Relaxed structures: Fm-3m LaN(100) on F-43m GaP(110)

3 cells of LaN(100) on 2 of GaP(110), with [011] along [1-10]; the film is strained by +2.7% and −3.1% in the plane and +0.3% along its normal. The learned potential PET-MAD placed the film on the substrate, for up to three pairs of terminations. DFT then relaxed up to 6 Å on each side of the interface, with the rest of the substrate held and the rest of the film rigid, and the same atoms of each slab alone.

The interface (20 Ga, 27 La, 27 N and 20 P atoms), relaxed in r2SCAN+rVV10:
94
Lattice="3.8427 0 0 0 10.8689 0 0 0 56" pbc="T T F"
P 3.837 1.202 7.464
P 3.837 6.637 7.464
Ga 1.916 2.338 8.064
Ga 1.916 7.773 8.064
Ga 3.842 0.001 9.514
Ga 3.842 5.435 9.514
P 1.919 4.078 9.6
P 1.919 9.512 9.6
P 3.842 1.336 11.491
Ga 1.922 2.704 11.528
P 3.842 6.77 11.491
Ga 1.922 8.138 11.528
Ga 0 0 13.427
P 1.921 4.076 13.427
Ga 0 5.434 13.427
P 1.921 9.51 13.427
P 0 1.359 15.348
Ga 1.921 2.717 15.348
P 0 6.793 15.348
Ga 1.921 8.152 15.348
Ga 0 0 17.27
P 1.921 4.076 17.27
Ga 0 5.434 17.27
P 1.921 9.51 17.27
P 0 1.359 19.191
Ga 1.921 2.717 19.191
P 0 6.793 19.191
Ga 1.921 8.152 19.191
P 1.918 4.145 21.057
P 1.918 9.462 21.135
Ga 3.839 10.819 21.058
Ga 3.839 5.502 21.209
P 3.835 1.438 22.892
Ga 1.913 2.787 22.93
Ga 1.917 8.064 23.06
P 3.838 6.727 23.294
Ga 3.835 10.647 24.437
P 1.912 3.936 24.893
P 1.91 9.501 25.003
Ga 3.837 5.192 25.405
N 3.813 5.602 27.355
La 1.986 7.449 27.519
La 1.98 3.546 27.72
La 2.075 0.059 27.75
N 3.821 1.871 27.976
N 3.78 9.113 27.978
La 0.052 5.522 30.228
N 1.957 7.238 30.196
N 1.985 0.082 30.307
N 1.952 3.768 30.26
La 0.081 9.096 30.314
La 0.082 1.854 30.367
La 1.975 0.066 32.967
N 0.054 1.878 32.967
La 1.975 3.689 32.967
N 0.054 5.501 32.967
La 1.975 7.312 32.967
N 0.054 9.124 32.967
N 1.975 0.066 35.621
La 0.054 1.878 35.621
N 1.975 3.689 35.621
La 0.054 5.501 35.621
N 1.975 7.312 35.621
La 0.054 9.124 35.621
La 1.975 0.066 38.274
N 0.054 1.878 38.274
La 1.975 3.689 38.274
N 0.054 5.501 38.274
La 1.975 7.312 38.274
N 0.054 9.124 38.274
N 1.975 0.066 40.927
La 0.054 1.878 40.927
N 1.975 3.689 40.927
La 0.054 5.501 40.927
N 1.975 7.312 40.927
La 0.054 9.124 40.927
La 1.975 0.066 43.581
N 0.054 1.878 43.581
La 1.975 3.689 43.581
N 0.054 5.501 43.581
La 1.975 7.312 43.581
N 0.054 9.124 43.581
La 0.055 1.878 46.174
La 0.055 5.501 46.174
La 0.055 9.124 46.174
N 1.97 0.07 46.255
N 1.97 3.693 46.255
N 1.97 7.316 46.255
N 0.045 1.867 48.609
N 0.045 5.489 48.609
N 0.045 9.113 48.609
La 1.975 0.068 48.702
La 1.975 3.69 48.702
La 1.975 7.313 48.702

The strained slab of Fm-3m LaN(100) alone (27 La and 27 N atoms), relaxed in r2SCAN+rVV10:
54
Lattice="3.8427 0 0 0 10.8689 0 0 0 34.56" pbc="T T F"
La 2.019 0.116 6.73
La 2.019 3.738 6.73
La 2.019 7.361 6.73
N 3.721 1.921 6.885
N 3.72 5.544 6.885
N 3.72 9.167 6.885
N 1.972 0.116 9.198
N 1.972 3.739 9.198
N 1.972 7.362 9.198
La 0.047 1.926 9.29
La 0.047 5.549 9.29
La 0.047 9.172 9.29
La 1.955 0.114 11.973
N 0.033 1.926 11.973
La 1.955 3.737 11.973
N 0.033 5.549 11.973
La 1.955 7.36 11.973
N 0.033 9.172 11.973
N 1.955 0.114 14.626
La 0.033 1.926 14.626
N 1.955 3.737 14.626
La 0.033 5.549 14.626
N 1.955 7.36 14.626
La 0.033 9.172 14.626
La 1.955 0.114 17.28
N 0.033 1.926 17.28
La 1.955 3.737 17.28
N 0.033 5.549 17.28
La 1.955 7.36 17.28
N 0.033 9.172 17.28
N 1.955 0.114 19.933
La 0.033 1.926 19.933
N 1.955 3.737 19.933
La 0.033 5.549 19.933
N 1.955 7.36 19.933
La 0.033 9.172 19.933
La 1.955 0.114 22.586
N 0.033 1.926 22.586
La 1.955 3.737 22.586
N 0.033 5.549 22.586
La 1.955 7.36 22.586
N 0.033 9.172 22.586
La 0.034 1.926 25.18
La 0.034 5.549 25.18
La 0.034 9.172 25.18
N 1.95 0.118 25.261
N 1.95 3.741 25.261
N 1.95 7.364 25.261
N 0.025 1.915 27.614
N 0.025 5.538 27.614
N 0.025 9.161 27.614
La 1.955 0.116 27.707
La 1.955 3.739 27.707
La 1.955 7.362 27.707
